Relaxed point defects in GeSi2ZnLi6Te2Se8 (P21)

Each is one defect in a periodic cell, named by the atoms that it adds and removes. Nearby atoms may have rearranged, and its site needn't be the most stable one. Unless it was free, the lattice is the bulk crystal's, which may come from another functional.

Zn in place of one Te atom (Ge4Li24Se32Si8Te7Zn5, charge -2), loosely relaxed in r2SCAN+rVV10:
80
Lattice="3.4449 6.643 -10.4202 3.4449 -6.643 -10.4202 -13.8463 0 -0.0208" pbc="T T T"
Se -6.281 -0.109 -19.993
Se 0.566 0.156 -19.692
Ge -7.419 1.221 -18.414
Te 3.976 -0.17 -17.902
Se -2.835 0.015 -17.63
Zn -0.483 0.774 -17.547
Li -6.394 -2.68 -15.955
Te -6.328 0.103 -15.947
Si -3.89 0.774 -15.758
Se -3.828 3.046 -15.683
Li -6.263 2.883 -15.629
Si 0.39 -2.519 -15.467
Se 0.482 -0.238 -15.522
Li 2.866 0.458 -15.523
Te 2.884 3.281 -15.538
Te 2.78 -3.402 -15.361
Zn -3.108 -2.612 -13.788
Se -3.118 -0.123 -13.822
Zn -2.947 4.131 -13.674
Se -0.708 -3.283 -13.636
Li -0.774 0.815 -13.589
Se -0.563 3.374 -13.646
Te -7.504 -3.36 -13.467
Se 3.892 -0.094 -13.354
Li -7.545 0.479 -13.409
Te -7.515 3.327 -13.29
Ge 3.852 4.234 -13.267
Ge 3.873 -2.407 -13.143
Se -4.103 -3.249 -11.59
Li -4.058 0.781 -11.55
Se -4.084 3.365 -11.6
Li -3.942 -5.827 -11.546
Li 0.486 4.312 -11.484
Li 2.7 -5.832 -11.378
Li 0.435 -2.546 -11.405
Si -6.25 -2.44 -11.361
Se -6.325 -0.207 -11.39
Se 0.095 -0.027 -11.416
Li 2.518 0.837 -11.415
Se 2.774 3.393 -11.446
Se 2.859 -3.232 -11.251
Si -6.192 4.216 -11.271
Se -0.809 3.149 -9.698
Si -0.817 0.91 -9.596
Se -7.24 -3.277 -9.549
Se -9.818 0.446 -9.522
Li -9.576 3.993 -9.488
Li -7.473 -5.812 -9.379
Si -0.687 -5.746 -9.394
Li -7.397 0.831 -9.353
Se -7.043 3.339 -9.417
Se -0.539 -3.497 -9.281
Li -2.835 -2.507 -9.341
Li -9.604 -2.057 -9.349
Se -2.95 0.08 -9.304
Li -3.016 4.211 -9.341
Te 0.462 0.109 -7.579
Se -11.062 3.449 -7.555
Li 0.387 3.73 -7.62
Li 1.026 -2.59 -7.517
Ge -10.866 1.108 -7.483
Li -6.244 -2.524 -7.347
Se -6.244 0.022 -7.209
Se -3.832 -3.377 -7.051
Zn -3.925 0.777 -7.143
Li -6.25 4.079 -7.142
Se -10.42 -2.411 -6.971
Se -3.821 3.275 -7.006
Zn -9.55 -0.402 -6.131
Si -7.524 0.575 -5.353
Se -7.589 2.929 -5.283
Li -0.627 0.448 -5.155
Si -3 -2.529 -5.122
Se -2.969 -0.25 -5.122
Se -6.524 -0.078 -3.379
Li -4.189 0.799 -3.148
Se 0.447 -0.085 -3.048
Li -11.102 0.545 -2.631
Se -9.627 -0.191 -0.862
Se -3.263 0.145 -0.912

Zn in place of one Te atom (Ge4Li24Se32Si8Te7Zn5, charge +1, atomic moments summing to 0.6 μB), loosely relaxed in r2SCAN+rVV10:
80
Lattice="3.4449 6.643 -10.4202 3.4449 -6.643 -10.4202 -13.8463 0 -0.0208" pbc="T T T"
Se -6.306 0.066 -19.909
Se 0.588 0.158 -19.676
Ge -7.351 0.939 -18.072
Te 3.995 0.047 -17.886
Se -2.836 0.079 -17.599
Zn -0.475 0.82 -17.533
Li -6.343 -2.775 -15.766
Te -6.312 -0.01 -15.827
Si -3.903 0.853 -15.753
Se -3.994 3.131 -15.733
Se 0.533 -0.251 -15.567
Si 0.417 -2.532 -15.545
Li 2.853 0.532 -15.435
Te 2.802 3.316 -15.35
Zn -3.038 -2.475 -13.759
Se -3.132 0.005 -13.793
Se -0.679 -3.26 -13.701
Li -0.755 0.877 -13.723
Zn -3.043 4.17 -13.721
Se -0.664 3.436 -13.625
Te -7.497 -3.367 -13.363
Se 3.951 -0.115 -13.379
Te -7.52 3.287 -13.369
Li -7.523 0.5 -13.318
Ge 3.9 -2.437 -13.242
Ge 3.9 4.273 -13.133
Se -4.097 -3.203 -11.639
Li 0.447 -2.53 -11.576
Se -4.09 3.413 -11.609
Li -4.017 -5.793 -11.528
Li -4.096 0.853 -11.511
Li 2.679 0.917 -11.49
Li 2.641 -5.766 -11.376
Se 2.815 -3.223 -11.382
Se 0.136 0.023 -11.411
Li 0.473 4.21 -11.436
Si -6.231 -2.403 -11.319
Se -6.346 -0.172 -11.277
Se 2.837 3.417 -11.29
Si -6.231 4.204 -11.312
Si -0.73 -5.668 -9.546
Se -0.671 -3.418 -9.52
Se -7.089 -3.285 -9.456
Li -9.521 -2.571 -9.502
Si -0.872 0.895 -9.526
Se -0.705 3.115 -9.477
Se -7.14 3.296 -9.483
Li -2.992 -2.529 -9.357
Li -7.633 0.816 -9.372
Li -9.549 4.167 -9.388
Li -2.957 4.212 -9.379
Li -7.403 -5.774 -9.339
Se -10.205 -0.045 -9.26
Se -2.963 0.06 -9.254
Zn 1.248 -0.115 -9.057
Se -10.876 -3.376 -7.535
Li 0.574 3.902 -7.5
Li 0.535 -3.563 -7.404
Se -10.9 3.261 -7.408
Li -6.185 -2.469 -7.257
Li -6.219 4.151 -7.302
Se -6.371 0.086 -7.201
Ge -11.172 0.947 -7.207
Zn -4.013 0.832 -7.122
Se -3.831 3.299 -7.079
Se -3.808 -3.349 -7.009
Li -9.812 -2.82 -5.402
Si -7.347 0.851 -5.297
Se -7.439 3.127 -5.33
Se -2.887 -0.19 -5.185
Te -9.722 -0.053 -5.219
Li -0.432 0.276 -5.247
Si -3.051 -2.465 -5.071
Te -0.624 3.2 -5.045
Se -6.482 0.006 -3.378
Li -4.089 0.835 -3.178
Se 0.445 -0.06 -2.968
Li -11.012 0.505 -2.784
Se -9.702 -0.208 -0.853
Se -3.241 0.075 -0.934

Zn in place of one Te atom (Ge4Li24Se32Si8Te7Zn5, charge +3, atomic moments summing to 0.6 μB), loosely relaxed in r2SCAN+rVV10:
80
Lattice="3.4449 6.643 -10.4202 3.4449 -6.643 -10.4202 -13.8463 0 -0.0208" pbc="T T T"
Se -6.101 0.146 -19.807
Se 0.635 0.425 -19.628
Ge -7.301 0.871 -17.984
Te 4.05 0.035 -17.86
Se -2.732 0.067 -17.47
Zn -0.438 0.988 -17.432
Li -6.424 -2.775 -15.817
Te -6.294 0.019 -15.754
Se -3.999 3.189 -15.782
Si -3.878 0.923 -15.721
Si 0.426 -2.382 -15.557
Se 0.598 -0.111 -15.509
Te 2.844 -3.296 -15.425
Li 2.953 0.534 -15.277
Te 2.748 3.334 -15.285
Se -0.755 -3.17 -13.807
Zn -3.099 -2.341 -13.814
Zn -3.096 4.242 -13.764
Se -3.165 0.118 -13.739
Se -0.713 3.544 -13.668
Li -0.753 0.939 -13.629
Te -7.54 3.274 -13.375
Te -7.496 -3.29 -13.341
Ge 3.92 -2.316 -13.197
Li -7.608 0.498 -13.219
Ge 3.913 4.321 -13.149
Se 3.818 -0.022 -13.049
Li 0.407 -3.704 -11.724
Se -4.044 -3.121 -11.687
Se -4.081 3.477 -11.633
Li 0.432 4.402 -11.57
Li -4.086 -5.697 -11.524
Se 2.86 -3.515 -11.454
Li -4.231 0.932 -11.524
Se -0.075 -0.088 -11.356
Si -6.177 -2.365 -11.288
Li 2.223 1.13 -11.31
Se 2.795 3.634 -11.254
Si -6.244 4.185 -11.318
Se -6.41 -0.155 -11.178
Si -1.21 1.134 -9.99
Li -9.253 -3.881 -9.682
Se -0.728 3.227 -9.602
Li -2.887 -2.374 -9.456
Zn 2.066 -2.277 -9.523
Se -7.095 3.208 -9.498
Li -2.969 4.442 -9.451
Si -0.655 -5.528 -9.424
Se -6.874 -3.352 -9.412
Se -0.422 -3.22 -9.358
Li -9.423 4.184 -9.434
Se -10.633 -0.143 -9.327
Li -7.904 0.69 -9.343
Li -7.1 -5.844 -9.209
Se -3.058 0.205 -9.217
Se -10.741 -3.391 -7.537
Se -10.874 3.206 -7.52
Li 0.594 3.823 -7.547
Ge -11.225 0.921 -7.289
Li -6.206 4.138 -7.328
Li -6.159 -2.337 -7.242
Se -6.407 0.203 -7.204
Li 0.645 -3.546 -7.145
Se -3.765 -3.199 -7.059
Zn -4.093 1.032 -7.072
Se -3.748 3.465 -7.126
Se -7.498 3.221 -5.361
Li -9.793 -2.713 -5.327
Te -9.799 0.013 -5.262
Si -7.419 0.947 -5.32
Se -2.909 -0.075 -5.2
Li -0.493 0.458 -5.175
Si -3.071 -2.349 -5.092
Se -6.615 0.08 -3.384
Li -4.253 0.904 -3.313
Se 0.489 -0.018 -2.999
Li -10.992 0.563 -2.788
Se -9.739 -0.225 -0.853
Se -3.284 0.34 -0.941
Li -0.741 0.365 -0.875

Zn in place of one Te atom (Ge4Li24Se32Si8Te7Zn5, charge -1, atomic moments summing to 0.6 μB), relaxed in r2SCAN+rVV10:
80
Lattice="3.4449 6.643 -10.4202 3.4449 -6.643 -10.4202 -13.8463 0 -0.0208" pbc="T T T"
Se -6.216 0.067 -19.974
Se 0.576 0.148 -19.654
Li -3.757 0.611 -19.705
Ge -7.317 1.268 -18.239
Te 4.063 -0.047 -17.937
Se -2.747 -0.058 -17.535
Zn -0.42 0.799 -17.501
Li -6.355 -2.765 -15.939
Te -6.302 0.044 -15.93
Si -3.859 0.759 -15.733
Se -3.858 3.033 -15.738
Li -6.305 2.935 -15.623
Si 0.419 -2.515 -15.495
Se 0.54 -0.233 -15.498
Li 2.911 0.482 -15.523
Te 2.868 3.31 -15.453
Te 2.822 -3.38 -15.447
Zn -3.078 -2.641 -13.804
Se -3.143 -0.133 -13.783
Se -0.612 3.354 -13.674
Zn -2.987 4.129 -13.705
Se -0.663 -3.27 -13.65
Li -0.782 0.784 -13.582
Te -7.468 -3.434 -13.499
Se 3.912 -0.095 -13.361
Li -7.533 0.437 -13.357
Te -7.556 3.241 -13.287
Ge 3.941 -2.412 -13.241
Ge 3.897 4.34 -13.224
Se -4.081 -3.289 -11.618
Se -4.119 3.425 -11.615
Li -4.022 -5.883 -11.545
Li -8.614 -5.204 -11.488
Li -4.093 0.836 -11.541
Li 2.517 0.998 -11.49
Li 0.425 4.268 -11.535
Se 2.963 -3.391 -11.376
Si -6.226 -2.483 -11.416
Li 0.549 -2.534 -11.44
Se 0.153 -0.002 -11.408
Se 2.78 3.543 -11.386
Se -6.317 -0.254 -11.346
Si -6.241 4.291 -11.335
Se -9.817 0.311 -9.66
Se -0.762 3.159 -9.658
Se -7.234 -3.427 -9.635
Si -0.8 0.92 -9.602
Si -0.705 -5.717 -9.452
Li -9.582 -2.181 -9.484
Se -0.531 -3.479 -9.375
Li -2.828 -2.488 -9.395
Li -7.419 0.899 -9.375
Se -7.077 3.425 -9.448
Li -9.559 4.131 -9.446
Li -2.993 4.201 -9.37
Se -2.933 0.095 -9.336
Ge -10.892 0.916 -7.663
Te 0.438 0.074 -7.569
Li 0.498 3.813 -7.635
Li 0.83 -2.64 -7.454
Se -10.977 3.267 -7.544
Li -6.222 -2.58 -7.424
Se -6.236 -0.005 -7.264
Zn -3.911 0.769 -7.164
Li -6.21 4.009 -7.165
Se -3.789 -3.368 -7.071
Se -10.546 -2.512 -7.117
Se -3.788 3.269 -7.03
Zn -9.527 -0.499 -6.184
Si -7.514 0.543 -5.404
Se -7.55 2.89 -5.317
Si -3.015 -2.515 -5.117
Se -2.945 -0.237 -5.134
Li -0.584 0.471 -5.056
Se -6.551 -0.091 -3.422
Li -4.231 0.822 -3.216
Se 0.644 -0.011 -3.021
Se -9.774 -0.141 -1.095
Li -0.897 0.606 -1.054
Se -3.372 0.097 -0.966

Zn in place of one Li atom (Ge4Li23Se32Si8Te8Zn5, charge +1), loosely relaxed in r2SCAN+rVV10:
80
Lattice="3.4449 6.643 -10.4202 3.4449 -6.643 -10.4202 -13.8463 0 -0.0208" pbc="T T T"
Se -6.348 0.036 -19.925
Se 0.561 0.102 -19.647
Ge -7.389 0.899 -18.078
Te 3.992 -0.018 -17.88
Se -2.858 0.08 -17.632
Zn -0.498 0.829 -17.533
Li -6.36 -2.826 -15.848
Te -6.323 -0.05 -15.846
Si -3.911 0.828 -15.77
Se -3.995 3.106 -15.76
Si 0.391 -2.498 -15.508
Se 0.464 -0.221 -15.529
Li 2.813 0.486 -15.452
Te 2.801 3.255 -15.452
Te 2.811 -3.344 -15.405
Zn -3.04 -2.495 -13.765
Se -3.129 -0.017 -13.816
Zn -3.032 4.152 -13.764
Se -0.676 -3.24 -13.651
Se -0.666 3.401 -13.654
Li -0.735 0.832 -13.557
Te -7.541 -3.329 -13.398
Te -7.492 3.258 -13.403
Se 3.851 -0.074 -13.289
Li -7.561 0.481 -13.339
Ge 3.849 -2.439 -13.168
Ge 3.9 4.18 -13.242
Se -4.094 -3.23 -11.654
Se -4.078 3.427 -11.643
Li -4.01 -5.811 -11.499
Li 0.459 -2.48 -11.482
Li -4.032 0.854 -11.517
Li 0.445 4.196 -11.488
Li 2.561 -5.819 -11.352
Si -6.219 -2.416 -11.353
Se -6.284 -0.183 -11.364
Se 2.813 3.334 -11.355
Si -6.207 4.242 -11.354
Se 2.802 -3.276 -11.328
Se 0.312 0.076 -11.33
Zn 2.673 0.872 -11.331
Si -0.754 -5.727 -9.507
Se -0.694 -3.493 -9.51
Se -7.101 -3.293 -9.504
Li -9.53 -2.542 -9.487
Se -9.81 0.039 -9.49
Si -0.697 0.946 -9.481
Se -0.657 3.167 -9.499
Se -7.096 3.357 -9.509
Li -9.513 4.155 -9.468
Li -7.436 -5.793 -9.401
Li -2.967 -2.506 -9.382
Li -7.421 0.875 -9.418
Li -2.947 4.167 -9.378
Se -2.815 0.091 -9.295
Ge -10.869 0.937 -7.615
Se -10.861 -3.422 -7.539
Li 0.606 -2.839 -7.543
Se -10.882 3.248 -7.544
Li 0.584 3.858 -7.502
Te 0.539 -0.03 -7.434
Li -6.203 -2.485 -7.298
Li -6.185 4.162 -7.305
Se -6.282 0.083 -7.247
Zn -3.907 0.815 -7.154
Se -3.82 -3.337 -7.042
Se -3.802 3.294 -7.049
Te -9.747 -0.052 -5.451
Li -9.802 -2.847 -5.434
Si -7.334 0.84 -5.383
Se -7.441 3.115 -5.359
Si -3.054 -2.487 -5.092
Se -2.97 -0.21 -5.129
Li -0.615 0.503 -4.969
Se -6.589 -0.016 -3.427
Li -4.206 0.835 -3.152
Se 0.44 -0.146 -2.867
Li -11.023 0.501 -2.93
Se -9.728 -0.173 -0.959
Se -3.31 0.038 -0.938

Zn in place of one Si atom (Ge4Li24Se32Si7Te8Zn5, charge -2), relaxed in r2SCAN+rVV10:
80
Lattice="3.4449 6.643 -10.4202 3.4449 -6.643 -10.4202 -13.8463 0 -0.0208" pbc="T T T"
Se -6.335 0.068 -19.889
Se 0.587 0.093 -19.708
Ge -7.392 0.875 -18.003
Te 3.951 -0.022 -17.922
Se -2.78 -0.013 -17.764
Zn -0.564 0.748 -17.578
Li -6.342 -2.747 -15.851
Te -6.405 -0.052 -15.837
Zn -3.823 0.867 -15.786
Si 0.409 -2.486 -15.492
Se 0.482 -0.218 -15.531
Li 2.849 0.462 -15.453
Te 2.83 -3.365 -15.436
Te 2.811 3.254 -15.43
Zn -3.083 4.18 -13.851
Zn -3.012 -2.386 -13.675
Se -3.129 -0.034 -13.663
Se -0.643 -3.267 -13.649
Se -0.683 3.394 -13.648
Li -0.825 0.78 -13.542
Te -7.495 -3.361 -13.393
Li -7.562 0.458 -13.405
Te -7.49 3.264 -13.443
Se 3.877 -0.091 -13.309
Ge 3.901 -2.41 -13.196
Ge 3.912 4.213 -13.21
Se -4.078 3.432 -11.656
Se -4.113 -3.271 -11.599
Li -4.063 -5.831 -11.485
Li 0.495 -2.451 -11.497
Li -4.026 0.807 -11.52
Li 0.475 4.159 -11.484
Se 2.842 -3.28 -11.36
Se -6.319 -0.195 -11.356
Se 2.847 3.378 -11.355
Si -6.213 4.211 -11.381
Li 2.634 -5.823 -11.349
Si -6.226 -2.427 -11.318
Se 0.221 0.053 -11.326
Li 2.636 0.842 -11.327
Si -0.737 -5.748 -9.555
Se -0.698 -3.506 -9.572
Se -7.116 -3.294 -9.472
Se -9.774 0.025 -9.455
Si -0.73 0.905 -9.503
Se -0.688 3.141 -9.492
Se -7.11 3.319 -9.541
Li -9.524 4.19 -9.472
Li -7.373 -5.828 -9.355
Li -9.554 -2.531 -9.439
Li -2.973 -2.516 -9.361
Li -7.422 0.835 -9.377
Li -2.971 4.165 -9.385
Se -2.863 0.084 -9.222
Li 0.54 -2.846 -7.556
Ge -10.828 0.922 -7.627
Se -10.942 -3.426 -7.538
Se -10.867 3.24 -7.527
Li 0.599 3.859 -7.527
Te 0.545 -0.042 -7.442
Li -6.187 4.177 -7.327
Li -6.197 -2.463 -7.245
Se -6.282 0.12 -7.189
Zn -3.917 0.825 -7.101
Se -3.8 -3.375 -7.03
Se -3.791 3.291 -7.028
Li -9.781 -2.811 -5.482
Se -7.468 -3.369 -5.375
Te -9.756 -0.021 -5.404
Si -7.338 0.886 -5.32
Se -7.413 3.151 -5.296
Si -3.052 -2.527 -5.076
Se -2.958 -0.238 -5.107
Li -0.614 0.501 -5.018
Se -6.553 0.04 -3.372
Li -4.171 0.83 -3.148
Li -11.025 0.512 -2.955
Se 0.454 -0.105 -2.925
Se -9.77 -0.201 -0.998
Se -3.239 0.025 -0.966

Zn in place of one Si atom (Ge4Li24Se32Si7Te8Zn5, charge -1, atomic moments summing to 0.6 μB), relaxed in r2SCAN+rVV10:
80
Lattice="3.4449 6.643 -10.4202 3.4449 -6.643 -10.4202 -13.8463 0 -0.0208" pbc="T T T"
Se -6.325 0.066 -19.895
Se 0.606 0.076 -19.657
Ge -7.366 0.891 -18.021
Te 3.991 -0.039 -17.889
Se -2.801 -0.023 -17.787
Zn -0.565 0.765 -17.567
Li -6.341 -2.772 -15.863
Te -6.362 -0.05 -15.818
Zn -3.746 0.881 -15.793
Si 0.389 -2.485 -15.485
Se 0.428 -0.21 -15.505
Li 2.81 0.463 -15.45
Te 2.809 -3.356 -15.432
Te 2.795 3.25 -15.439
Zn -3.087 4.201 -13.837
Zn -3.028 -2.462 -13.67
Se -3.192 -0.078 -13.667
Se -0.654 -3.261 -13.631
Se -0.698 3.4 -13.645
Li -0.835 0.825 -13.521
Te -7.496 3.274 -13.453
Te -7.501 -3.359 -13.411
Li -7.566 0.492 -13.37
Se 3.887 -0.091 -13.33
Ge 3.891 -2.413 -13.201
Ge 3.897 4.22 -13.223
Se -4.082 3.44 -11.664
Se -4.106 -3.296 -11.586
Li -4.04 -5.858 -11.466
Li 0.491 -2.458 -11.476
Li 0.473 4.151 -11.479
Li 2.626 -5.827 -11.359
Se 2.839 -3.283 -11.363
Se -6.253 -0.198 -11.396
Li -3.963 0.844 -11.447
Li 2.622 0.841 -11.35
Se 2.847 3.375 -11.368
Si -6.222 4.216 -11.389
Si -6.217 -2.437 -11.344
Se 0.188 0.042 -11.336
Se -7.111 3.317 -9.551
Si -0.718 -5.747 -9.528
Se -0.689 -3.51 -9.538
Se -7.131 -3.269 -9.492
Se -9.774 0.03 -9.48
Si -0.724 0.902 -9.49
Se -0.689 3.136 -9.494
Li -9.526 4.179 -9.487
Li -7.38 -5.799 -9.388
Li -9.571 -2.516 -9.449
Li -7.415 0.832 -9.412
Li -2.971 4.15 -9.385
Li -2.968 -2.519 -9.349
Se -2.852 0.075 -9.196
Ge -10.817 0.919 -7.642
Se -10.92 -3.423 -7.526
Li 0.553 -2.838 -7.533
Se -10.863 3.238 -7.541
Li 0.598 3.833 -7.525
Te 0.568 -0.039 -7.447
Li -6.217 -2.417 -7.291
Li -6.199 4.147 -7.332
Se -6.287 0.139 -7.205
Zn -3.917 0.828 -7.087
Se -3.836 -3.373 -7.028
Se -3.8 3.296 -7.024
Li -9.769 -2.791 -5.476
Se -7.432 -3.385 -5.383
Te -9.755 -0.015 -5.415
Si -7.342 0.877 -5.328
Se -7.42 3.145 -5.301
Si -3.066 -2.522 -5.079
Se -2.962 -0.238 -5.097
Li -0.615 0.502 -5.029
Se -6.554 0.045 -3.377
Li -4.168 0.829 -3.133
Li -11.027 0.511 -2.957
Se 0.45 -0.1 -2.931
Se -9.761 -0.196 -1.001
Se -3.247 0.016 -0.943

Zn in place of one Ge atom (Ge3Li24Se32Si8Te8Zn5, charge -2), loosely relaxed in r2SCAN+rVV10:
80
Lattice="3.4449 6.643 -10.4202 3.4449 -6.643 -10.4202 -13.8463 0 -0.0208" pbc="T T T"
Se -6.299 -0.047 -19.963
Se 0.49 0.109 -19.673
Zn -7.332 1.077 -18.202
Te 3.972 0.025 -17.892
Se -2.88 0.093 -17.6
Zn -0.527 0.789 -17.533
Li -6.344 -2.703 -15.844
Te -6.325 0.006 -15.816
Si -3.981 0.798 -15.72
Se -3.975 3.101 -15.708
Te 2.818 -3.375 -15.453
Si 0.414 -2.497 -15.499
Se 0.473 -0.224 -15.52
Li 2.849 0.44 -15.505
Te 2.814 3.258 -15.477
Se -3.042 0.007 -13.792
Zn -3.006 -2.453 -13.737
Zn -3.006 4.148 -13.744
Se -0.645 -3.247 -13.637
Se -0.63 3.423 -13.621
Li -0.695 0.862 -13.547
Te -7.506 -3.373 -13.411
Se 3.922 -0.112 -13.357
Li -7.497 0.45 -13.385
Te -7.494 3.278 -13.413
Ge 3.881 -2.431 -13.196
Ge 3.883 4.223 -13.241
Se -4.086 -3.22 -11.64
Se -4.068 3.405 -11.633
Li -3.988 -5.798 -11.507
Li -4.01 0.813 -11.522
Li 0.497 -2.496 -11.422
Si -6.23 -2.43 -11.353
Li 2.608 0.798 -11.399
Se 2.84 3.325 -11.41
Si -6.208 4.226 -11.369
Li 0.518 4.214 -11.43
Li 2.64 -5.907 -11.286
Se 2.856 -3.298 -11.349
Se -6.279 -0.195 -11.342
Se 0.157 0.02 -11.342
Se -0.771 -3.517 -9.538
Se -7.108 -3.317 -9.512
Se -9.768 0.089 -9.503
Si -0.73 0.912 -9.493
Se -0.691 3.144 -9.503
Se -7.075 3.341 -9.512
Li -9.55 4.181 -9.505
Li -7.508 -5.855 -9.425
Si -0.767 -5.772 -9.437
Li -9.577 -2.464 -9.409
Li -7.423 0.863 -9.391
Li -2.957 4.185 -9.358
Li -2.997 -2.493 -9.346
Se -2.88 0.105 -9.228
Li 0.626 -2.893 -7.616
Ge -10.837 0.913 -7.648
Li 0.598 3.96 -7.556
Se -10.879 -3.221 -7.499
Te 0.545 -0.066 -7.481
Se -10.874 3.228 -7.52
Li -6.251 -2.505 -7.283
Li -6.235 4.197 -7.3
Se -6.312 0.085 -7.2
Zn -3.948 0.829 -7.113
Se -3.856 -3.351 -7.012
Se -3.845 3.308 -7.025
Li -9.782 -2.854 -5.454
Te -9.762 -0.039 -5.399
Si -7.376 0.851 -5.338
Se -7.437 3.131 -5.313
Si -3.027 -2.503 -5.082
Se -2.973 -0.216 -5.116
Li -0.616 0.491 -5.081
Se -6.551 -0.004 -3.408
Li -4.17 0.834 -3.121
Se 0.419 -0.103 -2.977
Li -11.049 0.489 -2.878
Se -9.678 -0.189 -0.967
Se -3.34 0.033 -0.918

Zn in place of one Ge atom (Ge3Li24Se32Si8Te8Zn5, charge -1, atomic moments summing to 0.6 μB), loosely relaxed in r2SCAN+rVV10:
80
Lattice="3.4449 6.643 -10.4202 3.4449 -6.643 -10.4202 -13.8463 0 -0.0208" pbc="T T T"
Se -6.462 -0.116 -19.913
Se 0.501 0.103 -19.653
Zn -7.306 1.219 -18.135
Te 4.058 0.003 -18.005
Se -2.846 0.081 -17.584
Zn -0.495 0.814 -17.515
Li -6.328 -2.712 -15.863
Te -6.294 0.01 -15.877
Si -3.945 0.815 -15.717
Se -3.97 3.112 -15.725
Si 0.424 -2.486 -15.499
Se 0.533 -0.208 -15.526
Li 2.931 0.427 -15.526
Te 2.829 3.27 -15.481
Te 2.825 -3.376 -15.445
Se -3.055 0.009 -13.781
Zn -3.002 4.155 -13.751
Zn -3.004 -2.457 -13.725
Se -0.633 -3.225 -13.632
Li -0.689 0.849 -13.553
Se -0.634 3.412 -13.636
Te -7.488 -3.38 -13.432
Li -7.498 0.426 -13.407
Te -7.489 3.266 -13.408
Se 3.926 -0.128 -13.344
Ge 3.904 -2.448 -13.199
Ge 3.894 4.2 -13.233
Se -4.089 -3.232 -11.629
Se -4.075 3.429 -11.638
Li -4.05 -5.808 -11.483
Li -4.029 0.828 -11.505
Li 0.5 4.193 -11.453
Si -6.235 -2.451 -11.36
Li 0.525 -2.49 -11.427
Se -6.292 -0.216 -11.354
Li 2.584 0.778 -11.403
Se 2.822 3.303 -11.419
Si -6.22 4.216 -11.36
Li 2.496 -5.895 -11.328
Se 2.883 -3.321 -11.342
Se 0.144 0.011 -11.331
Se -0.759 -3.512 -9.554
Si -0.784 -5.757 -9.5
Se -7.134 -3.343 -9.52
Se -9.772 0.121 -9.508
Si -0.743 0.919 -9.49
Se -0.699 3.15 -9.518
Se -7.056 3.318 -9.496
Li -9.515 4.034 -9.547
Li -2.989 -2.475 -9.357
Li -9.555 -2.409 -9.438
Li -7.405 0.838 -9.381
Li -2.964 4.172 -9.358
Li -7.536 -5.887 -9.312
Se -2.888 0.114 -9.224
Ge -10.849 0.924 -7.651
Li 0.596 -2.828 -7.621
Li 0.585 3.913 -7.56
Se -10.888 -3.122 -7.502
Te 0.529 -0.022 -7.455
Se -10.878 3.244 -7.528
Li -6.241 -2.503 -7.304
Li -6.207 4.179 -7.286
Se -6.297 0.083 -7.186
Zn -3.93 0.828 -7.098
Se -3.838 -3.339 -7.027
Se -3.823 3.307 -7.022
Li -9.771 -2.817 -5.439
Te -9.766 -0.019 -5.409
Si -7.375 0.856 -5.338
Se -7.427 3.135 -5.31
Si -3.023 -2.502 -5.085
Se -2.951 -0.218 -5.102
Li -0.589 0.489 -5
Se -6.591 -0.003 -3.391
Li -4.213 0.859 -3.165
Se 0.446 -0.119 -2.876
Li -11.018 0.489 -2.913
Se -3.393 0.012 -0.973
Se -9.77 -0.194 -0.912

Si in place of one Se atom (Ge4Li24Se31Si9Te8Zn4, charge -2), loosely relaxed in r2SCAN+rVV10:
80
Lattice="3.4449 6.643 -10.4202 3.4449 -6.643 -10.4202 -13.8463 0 -0.0208" pbc="T T T"
Se -6.412 0.018 -19.766
Si 0.728 -0.215 -19.479
Te 3.212 -0.057 -18.233
Ge -7.717 0.701 -17.875
Zn -0.422 0.802 -17.691
Se -2.832 0.101 -17.522
Li -6.319 -2.737 -15.824
Se -3.976 3.102 -15.717
Te -6.196 -0.03 -15.634
Li 2.81 0.453 -15.562
Si -3.869 0.8 -15.641
Te 2.838 -3.332 -15.464
Si 0.408 -2.446 -15.508
Se 0.424 -0.195 -15.477
Te 2.823 3.28 -15.448
Zn -3.02 4.16 -13.763
Se -0.642 -3.254 -13.67
Zn -2.995 -2.463 -13.698
Se -2.947 0.006 -13.706
Se -0.64 3.475 -13.625
Li -0.629 0.92 -13.5
Te -7.485 -3.394 -13.405
Se 3.951 -0.073 -13.424
Te -7.524 3.312 -13.384
Li -7.494 0.506 -13.287
Ge 3.921 -2.395 -13.225
Ge 3.868 4.261 -13.21
Se -4.137 3.33 -11.701
Se -4.103 -3.267 -11.611
Li 0.567 -2.421 -11.588
Li -4.028 0.767 -11.527
Li -3.887 -5.889 -11.404
Se 2.896 -3.231 -11.361
Li 2.702 0.849 -11.394
Se 2.778 3.395 -11.388
Li 0.446 4.359 -11.431
Li 2.687 -5.796 -11.267
Si -6.241 -2.474 -11.323
Se -6.279 -0.237 -11.286
Se 0.265 0.055 -11.35
Si -6.221 4.229 -11.333
Si -1.036 -5.556 -9.95
Se -0.791 -3.323 -9.775
Se -7.126 -3.357 -9.479
Se -9.75 0.044 -9.46
Si -0.677 0.892 -9.514
Se -0.662 3.114 -9.503
Se -7.118 3.35 -9.485
Li -2.998 3.922 -9.471
Li -9.596 4.194 -9.484
Li -9.589 -2.532 -9.352
Li -7.521 -5.883 -9.277
Li -3.027 -2.428 -9.349
Se -2.855 0.141 -9.259
Li -7.411 0.855 -9.341
Li 0.512 -3.023 -7.705
Ge -10.85 0.902 -7.634
Li 0.588 3.972 -7.574
Se -10.972 -3.496 -7.501
Te 0.565 -0.114 -7.471
Se -10.886 3.225 -7.49
Li -6.204 -2.528 -7.275
Li -6.2 4.214 -7.286
Se -6.275 0.071 -7.177
Zn -3.909 0.842 -7.115
Se -3.81 -3.316 -7.016
Se -3.822 3.311 -7.032
Li -9.819 -2.944 -5.478
Te -9.75 -0.084 -5.415
Si -7.365 0.843 -5.335
Se -7.419 3.121 -5.302
Si -3.022 -2.469 -5.088
Se -2.884 -0.187 -5.15
Li -0.528 0.531 -5.035
Se -6.566 -0.005 -3.392
Li -4.197 0.86 -3.304
Se 0.492 -0.06 -2.902
Li -10.951 0.46 -2.848
Se -3.211 0.214 -1.174
Se -9.651 -0.179 -0.852
